Relaxed surfaces of MgFeIr2 (P4/mmm)

Miller indices refer to the conventional cell with roughly a = 3.0 Å, c = 6.2 Å. A slab's termination, or an adsorbate's site, needn't be the most stable one. Unless it was free, the lattice is the bulk crystal's, which may come from another functional.

A (001) slab (4 Fe, 8 Ir and 4 Mg atoms, net moment 18.5 μB), relaxed in r2SCAN:
16
Lattice="3.0293 0 0 0 6.0586 0 0 0 26.6276" pbc="T T F"
Mg 0 0 7.288
Ir 1.515 1.625 8.793
Ir 1.515 4.434 8.793
Fe 0 0 10.146
Fe 0 3.029 10.3
Ir 1.515 1.484 11.679
Ir 1.515 4.575 11.679
Mg 0 0 13.334
Mg 0 3.029 13.293
Ir 1.515 1.546 14.949
Ir 1.515 4.513 14.949
Fe 0 0 16.328
Fe 0 3.029 16.482
Ir 1.515 1.405 17.835
Ir 1.515 4.654 17.835
Mg 0 3.029 19.34

A (001) slab with N added as an adsorbate (8 Fe, 16 Ir, 8 Mg and 1 N atoms, net moment 36.3 μB), relaxed in r2SCAN with the first 18 atoms held:
33
Lattice="6.0586 0 0 0 6.0586 0 0 0 26.6276" pbc="T T F"
Mg 0 0 6.038
Mg 3.029 0 6.038
Ir 1.515 1.625 7.543
Ir 4.544 1.625 7.543
Ir 1.515 4.434 7.543
Ir 4.544 4.434 7.543
Fe 0 0 8.896
Fe 3.029 0 8.896
Fe 0 3.029 9.05
Fe 3.029 3.029 9.05
Ir 1.515 1.484 10.429
Ir 4.544 1.484 10.429
Ir 1.515 4.575 10.429
Ir 4.544 4.575 10.429
Mg 0 3.029 12.043
Mg 3.029 3.029 12.043
Mg 0 0 12.084
Mg 3.029 0 12.084
Ir 4.544 1.544 13.699
Ir 4.544 4.515 13.699
Ir 1.515 1.541 13.755
Ir 1.515 4.517 13.755
Fe 3.061 0 15.077
Fe 6.027 0 15.077
Fe 3.049 3.029 15.206
Fe 6.039 3.029 15.206
Ir 4.544 1.445 16.572
Ir 4.544 4.613 16.572
Ir 1.515 1.417 16.709
Ir 1.515 4.642 16.709
N 1.515 0 17.905
Mg 3.097 3.029 18.147
Mg 5.991 3.029 18.147

A (001) slab with N added as an adsorbate (8 Fe, 16 Ir, 8 Mg and 1 N atoms, net moment 35.1 μB), relaxed in r2SCAN with the first 18 atoms held:
33
Lattice="6.0586 0 0 0 6.0586 0 0 0 26.6276" pbc="T T F"
Mg 0 0 6.038
Mg 3.029 0 6.038
Ir 1.515 1.625 7.543
Ir 4.544 1.625 7.543
Ir 1.515 4.434 7.543
Ir 4.544 4.434 7.543
Fe 0 0 8.896
Fe 3.029 0 8.896
Fe 0 3.029 9.05
Fe 3.029 3.029 9.05
Ir 1.515 1.484 10.429
Ir 4.544 1.484 10.429
Ir 1.515 4.575 10.429
Ir 4.544 4.575 10.429
Mg 0 3.029 12.043
Mg 3.029 3.029 12.043
Mg 0 0 12.084
Mg 3.029 0 12.084
Ir 1.526 1.533 13.713
Ir 4.533 1.533 13.713
Ir 1.526 4.525 13.713
Ir 4.533 4.525 13.713
Fe 0 0 15.045
Fe 3.029 0 15.147
Fe 0 3.029 15.169
Fe 3.029 3.029 15.214
Ir 1.493 1.483 16.668
Ir 4.565 1.483 16.668
Ir 1.493 4.575 16.668
Ir 4.565 4.575 16.668
N 0 0 16.915
Mg 3.029 3.029 18.213
Mg 0 3.029 18.259

A (001) slab with N added as an adsorbate (8 Fe, 16 Ir, 8 Mg and 1 N atoms, net moment 35.6 μB), relaxed in r2SCAN with the first 18 atoms held:
33
Lattice="6.0586 0 0 0 6.0586 0 0 0 26.6276" pbc="T T F"
Mg 0 0 6.038
Mg 3.029 0 6.038
Ir 1.515 1.625 7.543
Ir 4.544 1.625 7.543
Ir 1.515 4.434 7.543
Ir 4.544 4.434 7.543
Fe 0 0 8.896
Fe 3.029 0 8.896
Fe 0 3.029 9.05
Fe 3.029 3.029 9.05
Ir 1.515 1.484 10.429
Ir 4.544 1.484 10.429
Ir 1.515 4.575 10.429
Ir 4.544 4.575 10.429
Mg 0 3.029 12.043
Mg 3.029 3.029 12.043
Mg 0 0 12.084
Mg 3.029 0 12.084
Ir 1.522 1.534 13.741
Ir 4.536 1.534 13.741
Ir 1.531 4.528 13.697
Ir 4.528 4.528 13.697
Fe 3.029 0.012 15.15
Fe 0 6.016 15.065
Fe 3.029 3.029 15.203
Fe 0 3.057 15.168
Ir 1.52 4.587 16.554
Ir 4.539 4.587 16.554
Ir 1.463 1.425 16.678
Ir 4.596 1.425 16.678
N 0 1.317 17.889
Mg 3.029 3.152 18.12
Mg 0 3.391 18.296

A (001) slab with O added as an adsorbate (8 Fe, 16 Ir, 8 Mg and 1 O atoms, net moment 36.5 μB), relaxed in r2SCAN with the first 18 atoms held:
33
Lattice="6.0586 0 0 0 6.0586 0 0 0 26.6276" pbc="T T F"
Mg 0 0 6.038
Mg 3.029 0 6.038
Ir 1.515 1.625 7.543
Ir 4.544 1.625 7.543
Ir 1.515 4.434 7.543
Ir 4.544 4.434 7.543
Fe 0 0 8.896
Fe 3.029 0 8.896
Fe 0 3.029 9.05
Fe 3.029 3.029 9.05
Ir 1.515 1.484 10.429
Ir 4.544 1.484 10.429
Ir 1.515 4.575 10.429
Ir 4.544 4.575 10.429
Mg 0 3.029 12.043
Mg 3.029 3.029 12.043
Mg 0 0 12.084
Mg 3.029 0 12.084
Ir 1.515 1.535 13.71
Ir 4.544 1.544 13.696
Ir 1.515 4.508 13.689
Ir 4.544 4.519 13.696
Fe 0.003 0.005 15.094
Fe 3.026 0.005 15.094
Fe 3.035 3.025 15.217
Fe 6.053 3.025 15.217
Ir 1.515 4.645 16.526
Ir 4.544 1.414 16.564
Ir 1.515 1.454 16.58
Ir 4.544 4.612 16.589
Mg 3.045 3.064 18.193
Mg 6.043 3.064 18.193
O 1.515 1.963 18.573

A (001) slab (8 Fe, 16 Ir and 8 Mg atoms, net moment 36.5 μB), relaxed in r2SCAN with the first 18 atoms held:
32
Lattice="6.0586 0 0 0 6.0586 0 0 0 26.6276" pbc="T T F"
Mg 0 0 6.038
Mg 3.029 0 6.038
Ir 1.515 1.625 7.543
Ir 4.544 1.625 7.543
Ir 1.515 4.434 7.543
Ir 4.544 4.434 7.543
Fe 0 0 8.896
Fe 3.029 0 8.896
Fe 0 3.029 9.05
Fe 3.029 3.029 9.05
Ir 1.515 1.484 10.429
Ir 4.544 1.484 10.429
Ir 1.515 4.575 10.429
Ir 4.544 4.575 10.429
Mg 0 3.029 12.043
Mg 3.029 3.029 12.043
Mg 0 0 12.084
Mg 3.029 0 12.084
Ir 1.515 1.545 13.694
Ir 4.544 1.545 13.694
Ir 1.515 4.513 13.694
Ir 4.544 4.514 13.694
Fe 0 0 15.074
Fe 3.03 0 15.074
Fe 3.03 3.029 15.222
Fe 6.058 3.029 15.222
Ir 1.515 1.409 16.575
Ir 4.544 1.408 16.575
Ir 1.515 4.649 16.573
Ir 4.544 4.65 16.575
Mg 0 3.03 18.084
Mg 3.029 3.03 18.084
